Relaxed structures from a DFT study of interstitial O in amorphous In-Ga-Zn oxide (In:Ga:Zn = 2:1:3)

They can include metastable forms and reference structures, such as a clean host or a free molecule. Learned potentials proposed many of the starting structures, and made any amorphous part.

A periodic cell (Ga12In24O91Zn36), relaxed in r2SCAN:
163
Lattice="12.5601 0 0 0 12.5601 0 0 0 12.5601" pbc="T T T"
O 3.151 0.525 0.071
O 12.559 1.402 0.131
In 8.752 2.734 0.292
Zn 10.906 5.309 0.285
O 0.909 11.071 0.349
Zn 2.918 8.253 0.393
In 9.176 9.774 0.441
O 5.56 2.228 0.502
O 8.942 4.989 0.471
Ga 6.108 0.482 0.675
O 7.851 0.791 1.006
In 3.449 2.452 1.097
Zn 12.333 7.875 1.096
O 10.294 11.677 1.084
O 7.081 9.935 1.185
O 10.301 1.749 1.317
In 3.095 11.274 1.331
O 6.723 6.567 1.381
O 1.39 3.228 1.535
O 3.669 4.907 1.546
O 11.951 6.047 1.67
In 1.594 5.415 1.833
O 1.708 7.585 1.754
O 5.238 11.931 1.842
Zn 12.181 11.246 1.857
In 12.261 2.145 2.138
Ga 7.843 5.22 2.145
Ga 9.145 0.263 2.188
Zn 7.409 8.181 2.235
O 8.062 3.339 2.283
Zn 5.034 5.968 2.318
O 9.291 8.799 2.273
O 12.244 9.338 2.432
O 3.447 9.629 2.739
O 2.598 0.064 2.813
Ga 6.427 10.826 2.859
O 12.325 0.257 3.002
O 4.423 2.322 3.016
Zn 6.272 2.993 3.099
O 9.035 6.106 3.179
Zn 10.952 5.659 3.263
O 8.059 11.626 3.316
Ga 10.71 8.911 3.408
Zn 4.33 0.4 3.507
O 11.461 3.685 3.456
O 6.314 4.929 3.468
In 1.592 9.025 3.451
Zn 9.503 3.088 3.725
O 9.48 1.118 3.833
O 6.496 9.157 3.763
O 1.795 4.893 3.933
Zn 3.099 3.377 3.975
O 4.358 6.821 4.054
Zn 4.567 8.815 4.113
O 11.035 7.346 4.33
Zn 10.889 12.453 4.296
O 10.608 10.48 4.407
O 5.58 11.861 4.413
In 1.379 0.018 4.544
O 0.983 10.567 4.631
O 1.684 2.158 4.692
O 6.986 2.42 4.832
Zn 8.743 10.327 4.754
Zn 2.657 6.3 4.913
In 7.38 0.352 5.094
In 0.351 3.724 5.125
In 8.789 6.519 5.175
O 9.277 4.314 5.299
In 5.527 5.513 5.311
O 1.661 7.919 5.267
O 4.129 3.818 5.641
Zn 12.358 7.496 5.726
O 8.778 8.595 5.688
Zn 12.122 10.499 5.928
O 11.987 12.463 5.871
O 2.946 0.034 6.011
O 4.628 9.322 6.06
O 12.313 5.575 6.155
O 6.878 6.789 6.166
O 7.614 11.052 6.183
Zn 4.747 11.694 6.217
Zn 5.574 2.668 6.255
Zn 8.285 2.88 6.255
In 6.734 8.978 6.294
Zn 2.762 2.039 6.477
O 11.588 2.803 6.488
O 8.846 1.011 6.579
O 5.872 0.886 6.703
Zn 10.741 1.086 6.726
O 3.143 6.295 6.872
O 11.636 8.894 6.905
O 1.574 3.565 7.102
In 10.561 4.556 7.056
O 9.428 6.332 7.237
In 2.97 8.478 7.199
O 6.025 4.44 7.305
Zn 9.838 8.299 7.338
Zn 4.095 4.729 7.615
In 1.184 5.548 7.738
O 1.765 10.114 7.691
Zn 8.311 11.977 7.737
O 8.738 3.617 8.016
In 2.492 12.064 8.118
O 4.66 11.564 8.244
O 3.303 1.555 8.26
In 7.687 5.503 8.266
O 7.071 9.324 8.325
O 0.532 0.303 8.384
In 0.261 2.474 8.406
Zn 0.291 9.12 8.441
O 10.137 11.459 8.453
Zn 5.545 0.799 8.596
O 1.128 7.385 8.692
O 10.81 1.607 8.824
O 11.874 4.49 8.772
Zn 5.38 10.002 8.997
O 3.85 8.689 9.146
O 7.545 0.457 9.191
Ga 11.515 12.484 9.213
O 9.449 8.5 9.26
O 3.474 4.622 9.436
In 8.85 2.113 9.504
O 2.029 4.913 9.608
O 6.71 6.731 9.697
Ga 10.057 10.181 9.742
Zn 3.187 2.622 9.88
Ga 7.6 8.46 9.944
O 11.848 9.765 9.92
O 9.106 5.464 10.057
O 5.063 1.814 10.237
Ga 10.859 4.943 10.233
O 1.198 2.128 10.289
Zn 4.9 7.444 10.292
O 2.682 11.716 10.289
Zn 2.95 9.768 10.544
In 1.373 6.773 10.722
O 6.019 9.128 10.723
Zn 4.284 0.125 11.015
O 11.659 6.443 11.036
Zn 10.259 7.682 10.964
O 11.816 12.067 11.012
Zn 7.901 12.285 10.983
O 7.703 3.065 11.053
O 8.892 10.617 11.089
O 9.421 1.071 11.334
Ga 5.872 3.023 11.382
O 1.426 8.781 11.431
In 1.306 0.261 11.5
O 3.513 6.972 11.541
In 7.589 5.869 11.615
Ga 12.546 9.976 11.639
O 11.241 3.787 11.657
O 5.737 4.829 11.653
O 8.439 7.89 11.667
O 6.04 12.027 11.672
O 3.122 3.3 11.788
In 0.853 3.427 11.882
Zn 3.802 5.131 12.086
O 1.309 5.414 12.295
Zn 5.781 10.078 12.346
Ga 10.873 0.562 12.358
O 11.171 8.949 12.425
O 3.814 9.917 12.426

A periodic cell (Ga12In24O91Zn36), relaxed in HSE06:
163
Lattice="12.5601 0 0 0 12.5601 0 0 0 12.5601" pbc="T T T"
O 3.136 0.527 0.09
O 0.003 1.401 0.137
In 8.748 2.739 0.296
Zn 10.912 5.31 0.274
O 0.907 11.067 0.34
Zn 2.913 8.251 0.397
O 5.549 2.216 0.494
O 8.937 4.986 0.463
In 9.194 9.806 0.455
Ga 6.117 0.482 0.673
O 7.851 0.808 1.014
In 3.45 2.467 1.089
Zn 12.333 7.867 1.107
O 10.294 11.698 1.094
O 7.103 9.963 1.174
O 10.307 1.77 1.297
In 3.106 11.269 1.335
O 6.73 6.574 1.389
O 1.389 3.223 1.53
O 3.659 4.913 1.534
O 11.954 6.036 1.671
In 1.593 5.407 1.829
O 1.704 7.572 1.76
O 5.248 11.935 1.842
Zn 12.19 11.253 1.855
In 12.259 2.147 2.132
Ga 7.849 5.226 2.142
Ga 9.146 0.285 2.191
Zn 7.408 8.205 2.214
O 8.071 3.348 2.276
Zn 5.033 5.965 2.305
O 9.299 8.804 2.262
O 12.241 9.338 2.432
O 3.425 9.617 2.73
O 2.602 0.02 2.832
Ga 6.438 10.845 2.859
O 12.346 0.271 2.995
O 4.412 2.331 3.002
Zn 6.282 2.989 3.1
O 9.04 6.088 3.192
Zn 10.962 5.663 3.267
O 8.05 11.662 3.335
O 6.312 4.921 3.441
Ga 10.708 8.914 3.406
In 1.583 9.027 3.447
Zn 4.333 0.411 3.484
O 11.488 3.679 3.46
Zn 9.523 3.097 3.711
O 6.488 9.18 3.74
O 9.523 1.133 3.809
O 1.788 4.888 3.933
Zn 3.102 3.376 4
O 4.349 6.812 4.041
Zn 4.569 8.808 4.097
O 11.037 7.353 4.327
Zn 10.907 12.451 4.281
O 10.593 10.481 4.396
O 5.569 11.88 4.419
In 1.381 0.006 4.548
O 0.966 10.565 4.617
O 1.696 2.151 4.722
O 6.99 2.412 4.834
Zn 8.735 10.34 4.767
Zn 2.653 6.303 4.912
In 7.346 0.35 5.116
In 0.358 3.716 5.136
In 8.788 6.521 5.174
O 1.659 7.925 5.248
O 9.292 4.314 5.302
In 5.541 5.521 5.267
O 4.155 3.873 5.633
Zn 12.362 7.49 5.722
O 8.779 8.595 5.688
Zn 12.106 10.494 5.914
O 11.987 12.46 5.864
O 2.908 0.008 6.039
O 6.87 6.812 6.069
O 4.634 9.291 6.051
Zn 8.322 2.863 6.239
O 12.319 5.568 6.165
O 7.597 11.049 6.192
Zn 4.729 11.735 6.223
Zn 5.591 2.712 6.259
In 6.734 8.967 6.278
O 8.858 0.988 6.541
Zn 2.718 2.009 6.511
O 11.587 2.813 6.492
O 5.854 0.922 6.709
Zn 10.758 1.089 6.729
O 3.1 6.322 6.89
O 11.635 8.887 6.905
O 1.553 3.557 7.122
In 10.563 4.559 7.051
O 9.4 6.316 7.237
In 2.987 8.495 7.184
O 6.045 4.482 7.304
Zn 9.833 8.291 7.34
Zn 4.125 4.802 7.612
O 1.775 10.091 7.721
Zn 8.336 11.988 7.729
In 1.175 5.54 7.753
O 8.744 3.59 8.015
In 2.48 12.05 8.139
O 4.655 11.557 8.244
O 3.295 1.529 8.273
In 7.708 5.461 8.299
O 7.055 9.267 8.305
O 0.528 0.313 8.384
In 0.244 2.479 8.423
Zn 0.285 9.092 8.447
O 10.142 11.461 8.473
Zn 5.537 0.791 8.6
O 1.055 7.341 8.743
O 10.805 1.603 8.823
O 11.856 4.486 8.771
Zn 5.382 9.979 8.968
O 3.842 8.684 9.142
O 7.556 0.464 9.184
Ga 11.521 12.489 9.221
O 9.45 8.514 9.266
O 3.475 4.613 9.417
In 8.855 2.108 9.514
O 2.07 4.93 9.597
O 6.713 6.707 9.693
Ga 10.065 10.186 9.758
Zn 3.18 2.624 9.874
Ga 7.595 8.432 9.932
O 11.858 9.788 9.928
O 9.096 5.421 10.059
O 5.056 1.814 10.242
Ga 10.858 4.936 10.238
O 1.189 2.132 10.295
Zn 4.898 7.451 10.29
O 2.673 11.718 10.304
Zn 2.945 9.765 10.551
In 1.378 6.76 10.738
O 6.026 9.124 10.71
Zn 4.273 0.136 11.038
Zn 10.253 7.697 10.978
O 11.82 12.09 11.014
Zn 7.907 12.285 10.974
O 7.702 3.035 11.062
O 11.624 6.431 11.065
O 8.911 10.623 11.108
O 9.423 1.073 11.332
Ga 5.875 3.014 11.383
O 1.424 8.766 11.439
In 1.301 0.261 11.512
O 3.512 6.968 11.543
O 11.257 3.783 11.65
In 7.596 5.865 11.613
Ga 12.552 9.964 11.645
O 5.757 4.818 11.656
O 8.425 7.871 11.65
O 6.043 12.036 11.674
O 3.116 3.3 11.788
In 0.853 3.419 11.888
Zn 3.815 5.126 12.081
O 1.294 5.404 12.292
Zn 5.794 10.083 12.33
Ga 10.874 0.577 12.356
O 11.169 8.955 12.428
O 3.819 9.918 12.435

A periodic cell (Ga12In24O91Zn36, charge -1, net moment 1 μB), relaxed in r2SCAN:
163
Lattice="12.5601 0 0 0 12.5601 0 0 0 12.5601" pbc="T T T"
O 3.125 0.614 0.042
O 12.52 1.398 0.24
O 5.652 2.287 0.346
O 0.931 11.044 0.26
In 8.468 2.662 0.351
Zn 2.884 8.285 0.362
In 9.203 9.738 0.404
Zn 10.713 5.087 0.492
Ga 6.045 0.522 0.609
O 8.831 4.958 0.565
In 3.566 2.579 0.917
O 10.243 11.659 1.047
O 7.759 0.751 1.113
Zn 12.32 7.831 1.095
O 7.103 9.936 1.171
O 10.212 1.78 1.332
In 3.072 11.276 1.304
O 1.472 3.237 1.41
O 3.728 4.941 1.546
O 6.717 6.585 1.505
O 11.943 5.974 1.571
O 1.692 7.558 1.716
Zn 12.157 11.241 1.721
In 1.615 5.412 1.763
O 5.2 11.921 1.771
Ga 9.143 0.249 2.197
In 12.384 2.09 2.296
O 7.954 3.362 2.348
Ga 7.815 5.24 2.268
Zn 7.441 8.21 2.27
O 9.345 8.792 2.265
O 12.304 9.393 2.355
Zn 5.048 5.987 2.474
O 3.405 9.589 2.73
Ga 6.413 10.854 2.822
O 4.361 2.312 2.886
O 2.558 12.502 2.857
O 12.236 0.117 2.974
Zn 6.163 3.069 3.188
Zn 10.959 5.71 3.285
O 9.034 6.126 3.31
O 8.08 11.561 3.298
Zn 4.311 0.411 3.431
O 11.355 3.719 3.386
Ga 10.797 8.917 3.367
In 1.566 9.007 3.5
O 6.311 4.996 3.699
O 6.495 9.187 3.745
Zn 9.426 3.031 3.763
O 9.471 1.062 3.866
Zn 2.901 3.216 3.853
O 1.734 4.885 3.875
O 1.228 2.14 4.121
O 4.289 6.852 4.087
O 11.457 7.394 4.11
Zn 4.571 8.837 4.124
Zn 10.84 12.344 4.303
O 5.557 11.873 4.356
O 10.574 10.388 4.465
Zn 8.668 10.121 4.629
In 1.297 12.551 4.553
O 6.977 2.281 4.735
O 0.986 10.51 4.762
Zn 2.605 6.253 4.866
In 7.428 0.288 5.062
In 0.216 3.736 5.067
In 8.419 6.277 5.291
O 9.208 4.221 5.351
O 1.744 7.877 5.368
O 4.019 3.563 5.462
In 5.252 5.486 5.555
O 8.735 8.413 5.642
Zn 12.39 7.473 5.779
O 11.921 12.442 5.895
O 2.886 0.236 5.991
Zn 12.045 10.474 5.986
Zn 5.535 2.561 6.088
O 4.638 9.428 6.062
O 7.666 10.986 6.107
O 12.254 5.57 6.201
Zn 4.689 11.713 6.172
O 6.642 6.849 6.32
Zn 8.074 2.937 6.373
In 6.735 8.989 6.376
Zn 2.953 2.208 6.511
O 11.532 2.761 6.47
O 8.741 1.038 6.633
O 5.814 0.812 6.679
Zn 10.634 1.086 6.724
O 1.484 3.518 6.831
O 6.422 4.199 6.871
O 3.559 6.21 6.883
O 11.62 8.832 6.952
In 10.512 4.49 7.106
In 3.034 8.449 7.197
O 9.292 6.222 7.28
Zn 9.812 8.147 7.289
In 1.199 5.389 7.738
Zn 8.316 11.863 7.713
O 1.838 10.094 7.754
In 2.444 12.089 8.12
O 8.798 3.61 8.164
O 4.595 11.623 8.247
O 2.76 1.688 8.326
In 0.372 2.339 8.322
O 0.471 0.213 8.439
In 7.582 5.359 8.443
Zn 0.356 9.047 8.429
O 7.175 9.551 8.369
O 10.147 11.428 8.418
Zn 4.155 5.263 8.492
O 1.36 7.345 8.486
Zn 5.72 0.738 8.58
O 10.801 1.611 8.84
O 11.978 4.375 8.759
Zn 5.418 10.102 9.012
O 3.969 8.701 9.129
O 7.598 0.376 9.18
O 9.526 8.474 9.231
O 5.669 4.49 9.319
Ga 11.443 12.492 9.253
O 2.472 4.905 9.37
In 8.844 2.08 9.57
O 6.866 6.909 9.733
Ga 10.143 10.142 9.694
Zn 3.055 2.826 9.83
O 11.961 9.871 9.872
O 4.994 1.758 10.042
Ga 7.717 8.623 9.981
Ga 11.008 4.994 10.205
O 9.262 5.582 10.178
Zn 5.064 7.563 10.348
O 2.641 11.731 10.295
O 1.159 2.194 10.402
Zn 2.972 9.793 10.472
In 1.553 6.679 10.565
O 11.917 6.543 10.659
O 6.099 9.24 10.745
Zn 4.234 0.197 10.939
Zn 10.337 7.568 10.899
O 7.616 3.082 11.022
O 8.887 10.528 10.999
Zn 7.88 12.199 10.968
Ga 5.703 3.176 11.111
O 11.735 12.163 11.051
O 1.5 8.711 11.324
O 9.305 1.041 11.393
In 1.246 0.275 11.498
O 3.6 7.054 11.493
O 3.673 3.458 11.555
Ga 0.067 9.87 11.6
O 6.007 12.044 11.629
O 11.195 3.857 11.666
O 5.846 5.018 11.7
In 7.692 5.972 11.651
O 8.56 7.939 11.724
In 0.663 3.411 11.964
O 1.488 5.32 12.169
Zn 3.907 5.297 12.162
Ga 10.803 0.627 12.409
O 11.225 8.891 12.37
O 3.8 9.937 12.404
Zn 5.759 10.137 12.381

A periodic cell (Ga12In24O91Zn36, charge -1, net moment 1 μB), relaxed in HSE06:
163
Lattice="12.5601 0 0 0 12.5601 0 0 0 12.5601" pbc="T T T"
O 3.112 0.596 0.061
O 12.535 1.391 0.257
O 0.92 11.022 0.251
O 5.623 2.248 0.413
In 8.517 2.662 0.366
Zn 2.885 8.276 0.353
In 9.204 9.708 0.391
Zn 10.705 5.087 0.502
Ga 6.067 0.494 0.631
O 8.825 4.959 0.557
In 3.531 2.55 0.948
O 7.783 0.752 1.095
Zn 12.32 7.82 1.105
O 10.248 11.662 1.052
O 7.106 9.946 1.173
O 10.231 1.784 1.331
In 3.083 11.268 1.314
O 1.466 3.232 1.432
O 6.708 6.59 1.528
O 3.71 4.942 1.559
O 11.939 5.968 1.585
O 1.691 7.559 1.715
Zn 12.157 11.232 1.72
In 1.618 5.416 1.76
O 5.21 11.914 1.791
Ga 9.15 0.245 2.195
In 12.387 2.088 2.31
O 7.966 3.365 2.335
Ga 7.803 5.24 2.252
Zn 7.431 8.221 2.258
O 9.343 8.788 2.25
O 12.297 9.378 2.372
Zn 5.043 5.987 2.464
O 3.395 9.591 2.739
Ga 6.418 10.85 2.835
O 4.337 2.31 2.9
O 2.563 12.481 2.865
O 12.257 0.119 2.969
Zn 6.167 3.051 3.154
Zn 10.964 5.7 3.29
O 9.028 6.098 3.305
O 8.068 11.578 3.311
Zn 4.309 0.407 3.437
O 11.369 3.706 3.403
Ga 10.781 8.913 3.366
In 1.563 9.026 3.495
O 6.291 4.967 3.676
O 9.494 1.054 3.849
Zn 9.429 3.025 3.761
O 6.495 9.193 3.75
Zn 2.889 3.244 3.86
O 1.715 4.903 3.879
O 1.228 2.144 4.148
O 4.306 6.851 4.079
O 11.379 7.39 4.146
Zn 4.571 8.836 4.128
Zn 10.86 12.337 4.289
O 5.551 11.874 4.377
O 10.562 10.384 4.458
In 1.304 12.556 4.554
O 6.974 2.245 4.698
Zn 8.661 10.142 4.655
O 0.984 10.528 4.747
Zn 2.612 6.265 4.875
In 7.419 0.276 5.071
In 0.22 3.74 5.084
In 8.474 6.293 5.275
O 1.727 7.898 5.331
O 9.206 4.221 5.359
O 3.989 3.571 5.481
In 5.272 5.493 5.511
O 8.711 8.42 5.649
Zn 12.393 7.471 5.765
O 11.918 12.444 5.889
O 2.871 0.243 6.01
Zn 5.518 2.549 6.014
Zn 12.048 10.476 5.97
O 4.654 9.385 6.076
O 7.663 10.994 6.137
O 12.23 5.567 6.212
Zn 4.694 11.762 6.199
Zn 8.072 2.926 6.364
O 6.695 6.792 6.354
In 6.733 8.967 6.379
Zn 2.922 2.218 6.532
O 11.534 2.78 6.479
O 8.753 1.049 6.608
O 5.824 0.841 6.7
Zn 10.654 1.1 6.723
O 6.434 4.169 6.778
O 3.568 6.269 6.783
O 1.465 3.539 6.875
O 11.632 8.837 6.95
In 10.489 4.473 7.118
In 3.026 8.458 7.192
O 9.322 6.237 7.262
Zn 9.822 8.173 7.289
Zn 8.345 11.919 7.713
In 1.094 5.391 7.788
O 1.85 10.101 7.769
In 2.438 12.1 8.135
O 8.761 3.661 8.183
O 2.775 1.688 8.348
In 0.377 2.343 8.345
In 7.54 5.446 8.289
O 4.596 11.64 8.266
O 0.462 0.235 8.432
Zn 4.035 5.274 8.361
Zn 0.36 9.045 8.437
O 7.144 9.479 8.361
O 1.379 7.339 8.474
O 10.145 11.443 8.452
Zn 5.722 0.767 8.603
O 10.785 1.63 8.835
O 11.957 4.356 8.765
O 5.653 4.521 8.923
Zn 5.411 10.086 8.987
O 3.959 8.7 9.127
O 7.61 0.415 9.188
O 9.515 8.503 9.228
Ga 11.437 12.52 9.261
O 2.448 4.918 9.363
In 8.842 2.12 9.579
O 6.869 6.867 9.723
Ga 10.146 10.153 9.723
Zn 3.066 2.823 9.859
O 11.96 9.875 9.886
Ga 7.704 8.583 9.979
O 5.01 1.791 10.087
Ga 11.059 5 10.236
O 9.341 5.63 10.226
Zn 5.059 7.565 10.346
O 2.639 11.744 10.303
O 1.157 2.192 10.418
Zn 2.969 9.802 10.475
O 11.963 6.565 10.608
In 1.579 6.669 10.578
O 6.1 9.229 10.737
Zn 10.311 7.523 10.856
Zn 4.233 0.206 10.964
O 8.91 10.553 11.032
Zn 7.906 12.226 10.974
O 11.747 12.192 11.045
O 7.625 3.057 11.064
Ga 5.719 3.125 11.245
O 1.513 8.7 11.315
O 9.337 1.067 11.387
In 1.241 0.263 11.514
O 3.607 7.03 11.499
O 3.645 3.435 11.607
In 7.694 5.907 11.596
Ga 0.069 9.832 11.605
O 6.016 12.053 11.636
O 11.236 3.869 11.687
O 5.863 4.956 11.668
O 8.531 7.922 11.706
In 0.688 3.4 11.985
O 1.459 5.317 12.181
Zn 3.974 5.28 12.182
Ga 10.817 0.628 12.415
O 11.223 8.863 12.368
O 3.804 9.938 12.419
Zn 5.771 10.135 12.369

A periodic cell (Ga12In24O91Zn36, charge -2), relaxed in r2SCAN:
163
Lattice="12.5601 0 0 0 12.5601 0 0 0 12.5601" pbc="T T T"
O 3.124 0.615 0.045
O 0.925 11.03 0.24
O 12.527 1.399 0.259
O 5.681 2.268 0.312
In 8.38 2.67 0.348
Zn 2.888 8.278 0.362
In 9.201 9.715 0.385
Zn 10.731 5.023 0.523
Ga 6.038 0.508 0.593
O 8.856 4.968 0.593
In 3.623 2.598 0.89
O 10.241 11.67 1.038
O 7.746 0.736 1.125
Zn 12.308 7.812 1.103
O 7.107 9.944 1.183
O 10.185 1.806 1.316
In 3.078 11.277 1.304
O 1.517 3.224 1.431
O 3.723 4.957 1.601
O 11.941 5.964 1.593
O 6.724 6.653 1.589
O 1.687 7.568 1.719
Zn 12.146 11.255 1.694
In 1.618 5.416 1.774
O 5.196 11.92 1.774
Ga 9.148 0.253 2.189
In 12.402 2.089 2.297
O 7.945 3.378 2.345
Ga 7.813 5.265 2.252
Zn 7.468 8.24 2.327
O 9.362 8.804 2.263
O 12.302 9.409 2.337
Zn 5.064 6.021 2.478
O 3.393 9.595 2.732
Ga 6.414 10.862 2.825
O 4.358 2.315 2.874
O 2.56 12.494 2.864
O 12.24 0.111 2.971
Zn 6.159 3.079 3.171
Zn 10.944 5.721 3.299
O 9.027 6.126 3.337
O 8.085 11.555 3.311
Zn 4.315 0.423 3.424
O 11.367 3.716 3.369
Ga 10.81 8.932 3.366
In 1.551 9.003 3.496
Zn 9.438 3.029 3.721
O 6.303 4.998 3.699
Zn 2.884 3.218 3.826
O 6.483 9.212 3.777
O 9.493 1.06 3.852
O 1.713 4.886 3.887
O 1.219 2.137 4.133
O 4.26 6.87 4.087
O 11.497 7.413 4.089
Zn 4.552 8.851 4.131
Zn 10.846 12.336 4.302
O 5.544 11.872 4.361
O 10.572 10.384 4.483
In 1.296 12.545 4.554
O 6.977 2.233 4.681
Zn 8.668 10.107 4.65
O 0.975 10.505 4.764
Zn 2.581 6.255 4.875
In 7.425 0.266 5.058
In 0.194 3.738 5.074
O 9.256 4.204 5.327
In 8.351 6.215 5.305
O 4.012 3.543 5.442
O 1.728 7.884 5.37
In 5.209 5.484 5.526
O 8.707 8.383 5.63
Zn 12.373 7.481 5.788
O 11.923 12.439 5.898
O 2.88 0.232 5.997
Zn 12.047 10.469 6.005
Zn 5.563 2.569 6.051
O 4.613 9.435 6.069
O 7.663 10.98 6.125
O 12.221 5.58 6.211
Zn 4.681 11.723 6.179
Zn 8.109 2.919 6.312
O 6.579 6.857 6.326
In 6.714 8.982 6.364
Zn 2.956 2.215 6.502
O 11.525 2.776 6.488
O 8.752 1.028 6.612
O 5.809 0.827 6.685
Zn 10.647 1.095 6.725
O 6.52 4.216 6.657
O 1.483 3.529 6.821
O 3.521 6.176 6.878
O 11.594 8.827 6.967
In 10.48 4.5 7.142
In 3.014 8.446 7.205
O 9.215 6.198 7.291
Zn 9.777 8.109 7.281
In 1.185 5.405 7.726
Zn 8.324 11.883 7.714
O 1.817 10.104 7.753
In 2.438 12.091 8.124
O 8.754 3.618 8.162
O 2.751 1.696 8.316
In 0.392 2.352 8.331
O 4.597 11.624 8.253
O 0.464 0.226 8.441
In 7.375 5.263 8.357
Zn 0.342 9.037 8.444
O 7.158 9.5 8.364
O 10.144 11.428 8.422
Zn 4.113 5.183 8.485
O 1.382 7.366 8.459
Zn 5.702 0.766 8.588
O 10.787 1.62 8.833
O 11.989 4.36 8.753
Zn 5.423 10.098 9.013
O 3.967 8.7 9.13
O 7.589 0.385 9.175
O 9.527 8.477 9.221
O 5.584 4.402 9.287
Ga 11.432 12.505 9.252
O 2.412 4.904 9.376
In 8.836 2.097 9.567
O 6.866 6.84 9.726
Ga 10.143 10.137 9.7
Zn 3.098 2.804 9.841
O 11.97 9.906 9.881
Ga 7.712 8.562 9.963
O 4.986 1.764 10.068
Ga 11.111 5 10.242
O 9.398 5.643 10.272
Zn 5.069 7.534 10.322
O 2.644 11.732 10.297
O 1.192 2.181 10.414
Zn 2.987 9.799 10.476
O 11.998 6.587 10.59
In 1.604 6.656 10.563
O 6.105 9.209 10.736
Zn 10.323 7.503 10.865
Zn 4.238 0.202 10.951
O 7.64 3.163 10.98
Ga 5.71 3.333 11.01
O 8.91 10.552 11.011
Zn 7.878 12.2 10.96
O 11.716 12.219 11.05
O 1.529 8.699 11.315
O 9.268 1.067 11.398
In 1.235 0.266 11.502
O 3.629 7.04 11.504
O 3.675 3.53 11.556
In 7.728 5.911 11.615
Ga 0.078 9.82 11.604
O 6.008 12.013 11.622
O 11.283 3.849 11.683
O 8.54 7.936 11.705
In 0.75 3.411 11.979
O 5.963 4.957 12.019
O 1.463 5.347 12.206
Zn 4.063 5.339 12.246
Ga 10.786 0.67 12.406
O 11.225 8.855 12.361
O 3.81 9.931 12.41
Zn 5.775 10.106 12.376

A periodic cell (Ga12In24O91Zn36, charge -2), relaxed in HSE06:
163
Lattice="12.5601 0 0 0 12.5601 0 0 0 12.5601" pbc="T T T"
O 3.115 0.61 0.059
O 0.916 11.019 0.233
O 12.527 1.399 0.276
O 5.666 2.259 0.313
In 8.381 2.673 0.349
Zn 2.879 8.272 0.352
In 9.201 9.71 0.384
Zn 10.72 5.005 0.527
Ga 6.039 0.509 0.593
O 8.845 4.967 0.6
In 3.622 2.594 0.882
O 10.24 11.682 1.045
O 7.747 0.743 1.108
Zn 12.307 7.801 1.117
O 7.111 9.956 1.18
O 10.175 1.822 1.298
In 3.09 11.268 1.313
O 1.523 3.221 1.43
O 3.713 4.966 1.59
O 11.933 5.952 1.595
O 6.722 6.65 1.604
O 1.684 7.562 1.721
Zn 12.145 11.253 1.692
In 1.619 5.416 1.767
O 5.203 11.922 1.776
Ga 9.143 0.27 2.18
O 9.363 8.802 2.249
In 12.425 2.089 2.309
O 7.947 3.378 2.339
Ga 7.803 5.261 2.263
Zn 7.457 8.253 2.314
O 12.301 9.402 2.346
Zn 5.056 6.015 2.479
O 3.382 9.589 2.741
Ga 6.418 10.872 2.827
O 4.346 2.314 2.861
O 2.559 12.463 2.873
O 12.258 0.118 2.965
Zn 6.161 3.062 3.16
Zn 10.945 5.721 3.3
O 8.073 11.582 3.32
Zn 4.308 0.423 3.413
O 11.388 3.704 3.376
O 9.02 6.104 3.352
Ga 10.801 8.932 3.361
In 1.55 9.01 3.497
Zn 9.45 3.03 3.715
O 6.28 4.972 3.68
O 9.512 1.064 3.83
Zn 2.884 3.232 3.821
O 6.481 9.225 3.769
O 1.707 4.893 3.882
O 1.225 2.135 4.147
O 4.27 6.861 4.089
O 11.466 7.416 4.1
Zn 4.556 8.844 4.137
Zn 10.855 12.337 4.283
O 5.535 11.88 4.367
O 10.557 10.385 4.467
In 1.295 12.537 4.554
O 6.975 2.219 4.677
Zn 8.659 10.126 4.666
O 0.963 10.506 4.753
Zn 2.593 6.25 4.889
In 7.404 0.263 5.069
In 0.203 3.737 5.082
O 9.261 4.206 5.335
In 8.387 6.231 5.319
O 3.999 3.536 5.45
O 1.733 7.888 5.353
In 5.229 5.485 5.508
O 8.707 8.393 5.642
Zn 12.384 7.477 5.777
O 11.915 12.439 5.885
O 2.858 0.225 6.007
Zn 5.559 2.575 6.032
Zn 12.03 10.468 5.986
O 4.623 9.402 6.081
O 7.653 10.985 6.139
O 12.218 5.576 6.217
Zn 4.674 11.751 6.189
Zn 8.11 2.922 6.303
O 6.604 6.846 6.291
In 6.716 8.967 6.36
Zn 2.925 2.211 6.501
O 11.529 2.791 6.491
O 8.76 1.031 6.587
O 6.518 4.215 6.65
O 5.806 0.842 6.693
Zn 10.661 1.107 6.723
O 1.469 3.541 6.84
O 3.556 6.186 6.853
O 11.603 8.825 6.964
In 10.472 4.492 7.144
In 3.018 8.441 7.211
O 9.225 6.193 7.298
Zn 9.785 8.113 7.293
Zn 8.351 11.916 7.704
In 1.137 5.4 7.754
O 1.837 10.099 7.775
In 2.427 12.094 8.136
O 8.744 3.627 8.175
O 2.732 1.695 8.319
In 0.397 2.353 8.342
In 7.349 5.248 8.342
O 4.588 11.627 8.258
O 0.454 0.239 8.427
O 1.398 7.357 8.447
Zn 0.347 9.037 8.444
O 7.14 9.451 8.35
O 10.148 11.439 8.448
Zn 4.09 5.171 8.454
Zn 5.705 0.76 8.595
O 10.781 1.629 8.829
O 11.975 4.351 8.754
Zn 5.42 10.08 8.984
O 3.966 8.698 9.134
O 7.598 0.4 9.174
O 9.525 8.499 9.229
O 5.568 4.397 9.268
Ga 11.434 12.524 9.26
O 2.399 4.909 9.368
In 8.839 2.104 9.572
O 6.876 6.816 9.719
Ga 10.147 10.15 9.722
Zn 3.095 2.794 9.849
O 11.969 9.904 9.894
Ga 7.709 8.537 9.95
O 4.978 1.766 10.07
Ga 11.136 5.009 10.253
O 9.433 5.655 10.322
Zn 5.074 7.545 10.33
O 2.631 11.742 10.304
O 1.19 2.177 10.431
Zn 2.977 9.805 10.474
In 1.616 6.647 10.565
O 12.023 6.597 10.551
O 6.117 9.206 10.729
Zn 10.331 7.505 10.855
Zn 4.23 0.206 10.964
O 7.638 3.141 10.988
Ga 5.712 3.336 10.996
O 8.934 10.572 11.038
Zn 7.889 12.212 10.962
O 11.727 12.246 11.048
O 1.532 8.689 11.309
O 9.281 1.076 11.388
In 1.23 0.263 11.524
O 3.628 7.029 11.5
O 3.677 3.527 11.561
In 7.743 5.916 11.618
Ga 0.081 9.8 11.608
O 6.009 12.02 11.623
O 11.309 3.86 11.685
O 8.531 7.94 11.698
In 0.756 3.406 11.989
O 5.979 4.964 11.988
O 1.445 5.342 12.206
Zn 4.08 5.332 12.244
Ga 10.787 0.678 12.409
O 11.227 8.841 12.362
O 3.809 9.932 12.422
Zn 5.782 10.112 12.363
